Relaxed point defects in TiHfBa2O6 (Fm-3m)

Each is one defect in a periodic cell, named by the atoms that it adds and removes. Nearby atoms may have rearranged, and its site needn't be the most stable one. Unless it was free, the lattice is the bulk crystal's, which may come from another functional.

Ti in place of one O atom (Ba12Hf6O35Ti7, charge +3, atomic moments summing to 0.9 μB), loosely relaxed in r2SCAN:
60
Lattice="8.1642 4.0821 -4.0821 4.0821 -8.1642 -4.0821 -4.0821 -4.0821 -8.1642" pbc="T T T"
Ti 8.002 -8.009 -16.105
Ba 6.08 -6.03 -14.262
O 2.137 -8.166 -12.279
Ti 4.095 -8.149 -12.302
O 6.093 -3.836 -12.299
O 6.063 -8.158 -12.197
O 4.1 -6.155 -12.247
O 8.082 -5.97 -12.204
Hf 4.059 -4.114 -12.211
Ti 8.137 -4.081 -12.245
O 4.013 -2.014 -11.911
O -0.052 -4.057 -10.258
O 8.11 -3.985 -10.263
Ba 2.06 -10.171 -10.157
O 0.052 -8.168 -10.186
O 4.052 -8.131 -10.226
Ba 2.024 -6.126 -10.218
Ba 6.128 -6.106 -10.193
Ba 2.026 -2.048 -10.152
O 4.039 0.163 -10.153
O 4.09 -4.171 -10.104
Ba 6.138 -2.073 -9.9
Ti -2.477 -5.576 -8.551
Hf 4.116 -8.162 -8.28
O -0.399 -6.006 -8.264
O 8.173 -6.145 -8.179
O 2.074 -4.146 -8.155
Hf 8.165 -4.081 -8.16
O 10.208 -4.076 -8.239
O 6.155 0.047 -8.152
Ti 8.121 -0.009 -8.167
O 1.978 -8.073 -8.086
O 4.1 -6.119 -8.054
Ti 4.131 -4.136 -8.15
O 6.076 -4.096 -8.129
Hf 0.11 -4.026 -8.147
O 4.065 -2.058 -8.149
O -0.047 -1.994 -8.143
O 8.138 -1.977 -8.115
Hf 4.055 0.022 -8.101
Ba 6.164 -6.155 -6.161
O 4.106 -4.097 -6.198
Ba 2.077 -2.043 -6.19
O 8.164 0.066 -6.168
Ba 2.009 -6.085 -6.117
O -0.035 -4.095 -6.081
O 8.209 -4.08 -6.069
Ba 6.131 -2.015 -6.11
O 4.121 0.076 -6.065
Ba 6.172 2.07 -6.119
O 2.031 -4.17 -4.194
Hf 4.196 -4.122 -4.168
O 4.198 -2.006 -4.205
O 2.093 0.002 -4.156
O 4.167 -6.17 -4.135
O -0.012 -2.064 -4.11
O 6.077 0.045 -4.061
Ti 4.138 0.075 -4.108
Ba 2.245 -2.239 -2.693
O 0.576 -0.35 -1.61

Ti in place of one O atom (Ba12Hf6O35Ti7, charge +5, atomic moments summing to 0.9 μB), relaxed in r2SCAN:
60
Lattice="8.1642 4.0821 -4.0821 4.0821 -8.1642 -4.0821 -4.0821 -4.0821 -8.1642" pbc="T T T"
Ti 8.057 -8.071 -16.077
Ba 6.056 -6.025 -14.293
Ti 4.063 -8.137 -12.384
O 2.076 -8.173 -12.33
O 6.032 -8.117 -12.263
O 4.045 -6.138 -12.309
O 8.115 -6.027 -12.254
Hf 3.959 -4.145 -12.256
O 6.092 -3.93 -12.285
O 4.164 -1.945 -12.333
O 4.009 -8.113 -10.362
Ba 1.94 -6.095 -10.272
O -0.038 -4.065 -10.309
O 8.12 -4.039 -10.29
Ba 2.041 -10.212 -10.231
O -0.005 -8.18 -10.192
Ba 6.09 -6.04 -10.232
O 4.05 -4.065 -10.176
Ba 2.03 -2.048 -10.193
O 4.04 0.054 -10.216
Ba 6.052 -2.051 -9.617
Hf 4.043 -8.108 -8.476
O -2.159 -4.179 -8.303
O 10.308 -4.101 -8.286
Ti 0.088 -8.253 -8.189
Ti -2.06 -6.119 -8.214
O -0.169 -6.106 -8.222
O 8.173 -6.145 -8.189
O 2.04 -4.096 -8.198
Hf 8.163 -4.098 -8.201
Hf 0.033 -3.967 -8.196
O -0.032 -1.967 -8.216
Ti 8.115 -0.01 -8.162
O 1.973 -8.112 -8.129
O 4.007 -6.088 -8.116
Ti 4.014 -4.147 -8.14
O 6.076 -4.124 -8.127
O 3.99 -2.048 -8.113
O 8.167 -1.975 -8.137
Hf 3.989 0.025 -8.059
O 6.117 0.058 -8.135
Ba 6.139 -6.085 -6.191
O 4.039 -4.108 -6.216
Ba 2.031 -2.049 -6.205
O 8.147 0.056 -6.209
Ba 6.106 2.013 -6.162
Ba 1.926 -6.052 -6.146
O -0.086 -4.062 -6.12
O 8.203 -4.075 -6.126
Ba 6.068 -2.043 -6.103
O 4.029 0.077 -6.063
O 4.094 -6.246 -4.208
O 1.973 -4.11 -4.178
Hf 4.114 -4.1 -4.151
O 4.105 -2.009 -4.187
O -0.08 -1.976 -4.105
O 1.987 0.09 -4.116
Ti 4.088 0.097 -4.099
O 6.036 0.059 -4.112
Ba 2.062 -2.043 -2.711

Ti in place of one Ba atom (Ba11Hf6O36Ti7, charge +2), loosely relaxed in r2SCAN:
60
Lattice="8.1642 4.0821 -4.0821 4.0821 -8.1642 -4.0821 -4.0821 -4.0821 -8.1642" pbc="T T T"
Ba 5.892 -6.121 -14.291
O 8.329 -6.113 -12.517
O 2.098 -8.145 -12.268
O 6.101 -8.129 -12.281
Hf 4.051 -4.115 -12.253
O 6.205 -4.113 -12.285
Ti 3.991 -8.208 -12.204
O 4.049 -6.151 -12.24
O 4.078 -1.961 -12.186
O 4.094 -8.147 -10.264
O 8.159 -4.144 -10.286
Ti 0.895 -10.215 -10.198
O 0.166 -8.44 -10.189
Ba 2.028 -6.123 -10.208
Ba 6.078 -6.143 -10.202
O -0.017 -4.067 -10.245
O 4.071 -4.086 -10.158
Ba 1.998 -2.043 -10.187
Ba 6.108 -2.02 -10.178
O 4.244 0.27 -10.216
Hf 4.027 -8.203 -8.235
O -0.012 -6.199 -8.203
O 8.152 -6.171 -8.16
O 4.066 -6.084 -8.18
O -2.097 -4.103 -8.173
O 2.071 -4.09 -8.164
Ti 4.056 -4.141 -8.213
O 6.064 -4.094 -8.183
O 4.072 -2.078 -8.206
O 0.013 -1.983 -8.183
O 8.136 -2.016 -8.186
O 6.175 -0.011 -8.154
O 1.985 -8.153 -8.141
Ti -0.007 -8.065 -8.073
Hf 8.133 -4.076 -8.132
Hf -0.055 -4.013 -8.124
O 10.287 -4.044 -8.135
Hf 4.032 -0.082 -8.083
O 4.075 -4.13 -6.159
Ba 2.014 -6.09 -6.117
Ba 6.108 -6.123 -6.125
O 0.019 -4.116 -6.071
O 8.131 -4.089 -6.096
Ba 1.982 -2.043 -6.124
Ba 6.108 -2.037 -6.126
O 4.071 0.04 -6.087
O 8.136 0.022 -6.149
Ba 6.106 2.01 -6.143
O 4.069 -8.126 -6.048
Hf 4.052 -4.008 -4.158
O 2.032 -4.113 -4.051
Ti -0.091 -4.036 -4.13
O 2.071 -0.003 -4.075
O 6.064 0.018 -4.07
O 0.017 -2.093 -4.05
O 4.075 -2.006 -4.034
Ti 4.056 0.049 -4.024
O 4.247 -6.14 -3.808
Ba 2.014 -2.047 -2.072
Ti -0.007 -0.092 -0.099

Ti in place of one Ba atom (Ba11Hf6O36Ti7, charge +1, atomic moments summing to 0.9 μB), relaxed in r2SCAN:
60
Lattice="8.1642 4.0821 -4.0821 4.0821 -8.1642 -4.0821 -4.0821 -4.0821 -8.1642" pbc="T T T"
Ba 5.93 -6.122 -14.29
O 8.311 -6.109 -12.436
O 2.102 -8.122 -12.29
O 6.096 -8.139 -12.271
Hf 4.053 -4.11 -12.253
O 6.194 -4.101 -12.27
Ti 3.988 -8.208 -12.203
O 4.063 -6.15 -12.242
O 4.073 -1.968 -12.198
O 4.098 -8.136 -10.262
O 8.154 -4.131 -10.279
Ti 0.876 -10.213 -10.198
O 0.148 -8.358 -10.186
Ba 2.021 -6.13 -10.206
Ba 6.09 -6.139 -10.208
O -0.01 -4.069 -10.248
O 4.071 -4.083 -10.157
Ba 2.009 -2.037 -10.19
Ba 6.103 -2.012 -10.18
O 4.228 0.189 -10.221
Hf 4.021 -8.204 -8.229
O -0.01 -6.193 -8.192
O 8.153 -6.172 -8.163
O 4.073 -6.081 -8.179
O -2.093 -4.132 -8.203
O 2.07 -4.091 -8.166
Ti 4.054 -4.13 -8.203
O 6.065 -4.091 -8.18
O 4.066 -2.082 -8.19
O 0.017 -1.985 -8.194
O 8.151 -2.017 -8.181
Ti -0.005 -8.079 -8.088
O 1.988 -8.124 -8.113
Hf 8.135 -4.076 -8.137
O 10.276 -4.06 -8.148
Hf -0.061 -4.019 -8.123
Hf 4.034 -0.063 -8.102
O 6.182 -0.039 -8.125
O 4.073 -4.113 -6.164
Ba 6.102 2.012 -6.151
O 4.071 -8.138 -6.054
Ba 2.026 -6.097 -6.111
Ba 6.101 -6.123 -6.118
O 0.022 -4.125 -6.072
O 8.145 -4.087 -6.096
Ba 1.977 -2.045 -6.123
Ba 6.11 -2.036 -6.128
O 4.065 0.025 -6.083
O 8.151 0.017 -6.148
O 2.023 -4.104 -4.06
Ti -0.094 -4.036 -4.13
Hf 4.049 -4.026 -4.14
O 4.072 -2.001 -4.052
O 2.07 -0.001 -4.074
O 6.065 0.015 -4.072
O 0.02 -2.093 -4.042
Ti 4.054 0.039 -4.034
O 4.23 -6.144 -3.89
Ba 2.025 -2.053 -2.065
Ti -0.005 -0.078 -0.086

One O vacancy (Ba26Hf13O77Ti13, charge +2), loosely relaxed in r2SCAN:
129
Lattice="12.2463 0 -4.0821 4.0821 -12.2463 0 0 4.0821 -12.2463" pbc="T T T"
Ba 10.206 -6.085 -14.304
Ba 14.272 -6.083 -14.269
O 12.242 -4.082 -14.337
Ba 10.203 -2.038 -14.29
O 8.162 0.001 -14.329
Ba 10.193 1.998 -14.268
O 12.255 -8.165 -14.242
O 12.244 0.004 -14.241
O 10.289 -8.166 -12.252
Ti 12.342 -8.165 -12.253
O 14.265 -8.166 -12.291
O 12.261 -6.175 -12.252
Hf 4.089 -4.085 -12.251
O 12.242 1.996 -12.254
Hf 8.385 -8.166 -12.247
O 4.183 -6.23 -12.248
O 8.057 -6.134 -12.25
O 6.165 -4.073 -12.249
Ti 8.147 -4.069 -12.248
O 10.139 -4.12 -12.249
Hf 12.236 -4.081 -12.241
O 14.323 -4.083 -12.25
O 8.154 -2.093 -12.245
O 4.081 -2.002 -12.247
O 12.232 -1.997 -12.245
O 2.088 -0.012 -12.245
Ti 4.067 -0.016 -12.245
O 6.062 0.033 -12.241
Hf 8.159 -0.001 -12.236
O 10.244 -0.002 -12.244
Ti 12.237 -0.007 -12.24
O 3.98 2.046 -12.247
O 8.18 2.089 -12.249
O 4.194 -8.166 -10.316
O 12.273 -8.164 -10.271
O 8.162 -4.089 -10.257
O 4.081 -0.001 -10.25
O 8.056 -8.168 -10.218
Ba 6.133 -6.073 -10.163
Ba 10.22 -6.096 -10.184
Ba 14.3 -6.113 -10.2
O 4.076 -4.09 -10.167
O 12.238 -4.081 -10.155
Ba 2.037 -2.048 -10.204
Ba 6.117 -2.039 -10.201
Ba 10.201 -2.04 -10.201
O 12.24 0 -10.236
Ba 2.054 1.983 -10.157
Ba 6.14 2.01 -10.179
Ba 10.219 2.031 -10.196
O 8.167 -0.002 -10.147
O 12.244 -10.252 -8.164
Hf 4.115 -8.165 -8.169
O 6.172 -8.167 -8.158
Ti 8.155 -8.166 -8.159
O 10.144 -8.166 -8.215
Hf 12.241 -8.158 -8.181
O 14.328 -8.165 -8.168
O 8.165 -6.175 -8.174
O 4.078 -6.083 -8.177
O 12.24 -6.073 -8.168
Ti 4.07 -4.082 -8.164
O 6.072 -4.091 -8.173
Hf 8.16 -4.084 -8.166
O 10.248 -4.082 -8.162
Ti 12.243 -4.079 -8.16
O 4.077 -2.092 -8.164
O 12.241 -2.082 -8.152
O 8.165 -1.999 -8.158
O 1.991 -0.001 -8.162
Hf 4.084 -0.01 -8.158
O 6.17 -0.003 -8.158
Hf 12.248 -0.001 -8.158
O 4.082 2.084 -8.17
Ti 8.163 -0.007 -8.149
O 10.169 0.001 -8.116
Ba 14.256 -10.174 -6.152
O 8.17 -8.164 -6.183
O 4.081 -4.085 -6.172
O 12.243 -4.075 -6.163
O 8.145 -0.001 -6.15
Ba 6.117 -10.207 -6.123
Ba 10.191 -10.197 -6.135
O 4.08 -8.167 -6.094
O 12.239 -8.165 -6.09
Ba 6.124 -6.121 -6.119
Ba 10.209 -6.12 -6.123
Ba 14.285 -6.129 -6.128
O 8.166 -4.081 -6.079
Ba 6.107 -2.054 -6.131
Ba 10.179 -2.071 -6.147
Ba 2.03 -2.048 -6.127
O 4.077 -0.003 -6.065
O 12.352 0.001 -6.013
O 8.16 -10.251 -4.079
O 4.079 -10.16 -4.074
O 12.235 -10.163 -4.08
Ti 4.074 -8.16 -4.089
O 6.077 -8.166 -4.086
Hf 8.167 -8.156 -4.09
O 10.256 -8.164 -4.087
Ti 12.245 -8.162 -4.092
O 14.251 -8.199 -4.088
O 4.083 -6.172 -4.084
O 12.255 -6.162 -4.084
O 8.175 -6.072 -4.086
O 1.995 -4.078 -4.076
Hf 4.086 -4.088 -4.088
O 6.174 -4.082 -4.081
Ti 8.167 -4.084 -4.087
Hf 12.255 -4.083 -4.081
O 10.174 -4.045 -4.08
O 8.155 -2.081 -4.078
O 4.077 -1.994 -4.075
O 12.352 -1.935 -4.081
O 2.082 0.001 -4.089
Ti 4.041 -0.001 -4.09
Hf 8.069 0 -4.075
O 10.213 0 -4.081
Ti 12.01 0 -4.083
O 6.043 0 -4.034
Ba 6.128 -10.149 -2.092
O 4.078 -8.17 -2.088
Ba 2.046 -2.095 -2.089
Ba 6.127 -2.082 -2.057
O 8.164 -8.167 -1.999
Ba 6.122 -6.122 -2.045
O 4.084 -4.082 -1.992
O 3.964 -0.001 -2.031

One Hf vacancy (Ba26Hf12O78Ti13, charge -4), loosely relaxed in r2SCAN:
129
Lattice="12.2463 0 -4.0821 4.0821 -12.2463 0 0 4.0821 -12.2463" pbc="T T T"
Ba 10.195 -6.116 -14.286
Ba 14.284 -6.114 -14.285
O 12.237 -4.071 -14.348
Ba 10.189 -2.04 -14.285
O 8.169 0.02 -14.265
Ba 10.196 2.039 -14.284
O 12.242 -8.14 -14.234
O 12.254 -0.001 -14.224
O 4.079 -6.172 -12.252
O 8.155 -6.113 -12.29
Hf 4.083 -4.086 -12.253
O 6.139 -4.086 -12.299
O 10.156 -4.086 -12.293
O 14.265 -4.087 -12.267
O 8.155 -2.069 -12.273
O 4.081 -2.003 -12.252
O 4.083 1.978 -12.254
O 6.074 -8.171 -12.25
Hf 8.16 -8.17 -12.245
O 10.243 -8.17 -12.248
O 14.224 -8.171 -12.245
Ti 12.225 -8.146 -12.228
O 12.221 -6.166 -12.246
Ti 8.159 -4.087 -12.232
Hf 12.229 -4.08 -12.242
O 12.219 -1.991 -12.241
O 2.094 -0.004 -12.222
Ti 4.1 -0.022 -12.229
O 6.073 -0.006 -12.218
Hf 8.162 -0.004 -12.229
O 10.248 0.001 -12.222
Ti 12.229 -0.018 -12.225
O 12.222 1.988 -12.242
O 8.153 2.102 -12.238
O 8.153 -4.095 -10.446
O 4.076 -8.167 -10.254
O 12.241 -8.137 -10.255
O 8.159 -8.216 -10.189
Ba 14.285 -6.106 -10.206
O 4.038 -4.091 -10.196
O 12.273 -4.073 -10.177
Ba 2.042 -2.052 -10.199
O 4.081 -0.024 -10.249
O 8.167 0.046 -10.156
O 12.252 0.001 -10.243
Ba 2.043 2.038 -10.196
Ba 6.123 2.039 -10.189
Ba 10.198 2.04 -10.195
Ba 6.22 -6.027 -10.108
Ba 10.092 -6.013 -10.096
Ba 6.232 -2.152 -10.094
Ba 10.093 -2.15 -10.093
O 12.267 -10.183 -8.159
Hf 4.076 -8.162 -8.168
O 6.132 -8.208 -8.173
Ti 8.16 -8.15 -8.169
O 10.177 -8.191 -8.173
O 14.348 -8.155 -8.176
Hf 12.242 -8.147 -8.166
O 8.151 -6.364 -8.175
O 4.03 -6.107 -8.169
O 12.294 -6.074 -8.161
Ti 4.096 -4.087 -8.169
O 5.882 -4.092 -8.178
O 10.446 -4.071 -8.151
Ti 12.232 -4.077 -8.16
O 4.034 -2.09 -8.167
O 12.298 -2.057 -8.16
O 8.177 -1.8 -8.153
O 1.98 -0.009 -8.153
Hf 4.086 -0.017 -8.163
O 6.151 0.027 -8.155
Ti 8.168 -0.014 -8.16
O 10.196 0.044 -8.156
Hf 12.252 -0.002 -8.161
O 4.062 2.019 -8.17
O 8.16 -8.21 -6.173
Ba 6.235 -6.014 -6.236
Ba 10.096 -6.012 -6.234
O 4.055 -4.091 -6.152
Ba 6.236 -2.151 -6.232
Ba 10.108 -2.137 -6.22
Ba 6.13 -10.204 -6.134
Ba 10.205 -10.203 -6.14
Ba 14.285 -10.202 -6.133
O 4.076 -8.165 -6.085
O 12.247 -8.139 -6.08
Ba 14.286 -6.112 -6.13
O 12.29 -4.073 -6.133
Ba 2.043 -2.058 -6.122
O 4.087 -0.027 -6.073
O 12.252 0.003 -6.074
O 8.169 0.052 -6.14
O 8.175 -4.069 -5.883
O 8.175 -10.266 -4.091
O 4.106 -10.152 -4.086
O 12.245 -10.142 -4.075
O 6.08 -8.165 -4.107
Hf 8.166 -8.16 -4.099
O 10.255 -8.158 -4.11
O 14.234 -8.16 -4.107
Ti 4.099 -8.146 -4.103
Ti 12.228 -8.142 -4.099
O 4.109 -6.173 -4.088
O 12.247 -6.161 -4.076
O 8.173 -6.095 -4.055
O 2.063 -4.077 -4.061
Hf 4.099 -4.084 -4.086
Ti 8.169 -4.078 -4.096
Hf 12.245 -4.078 -4.076
O 4.107 -1.997 -4.082
O 12.249 -1.992 -4.076
O 2.104 0.007 -4.083
Ti 4.103 -0.018 -4.1
O 6.085 0.006 -4.081
Hf 8.168 0.006 -4.084
O 10.254 0.007 -4.079
O 6.172 -4.078 -4.035
O 10.189 -4.078 -4.03
O 8.173 -2.051 -4.039
O 4.074 -8.163 -2.104
O 8.159 -8.184 -2.063
O 4.086 -0.023 -2.094
Ba 6.132 -10.203 -2.044
Ba 6.139 -6.124 -2.043
O 4.091 -4.093 -1.98
Ba 2.044 -2.051 -2.044
Ba 6.133 -2.048 -2.042
Ti 0 0 0
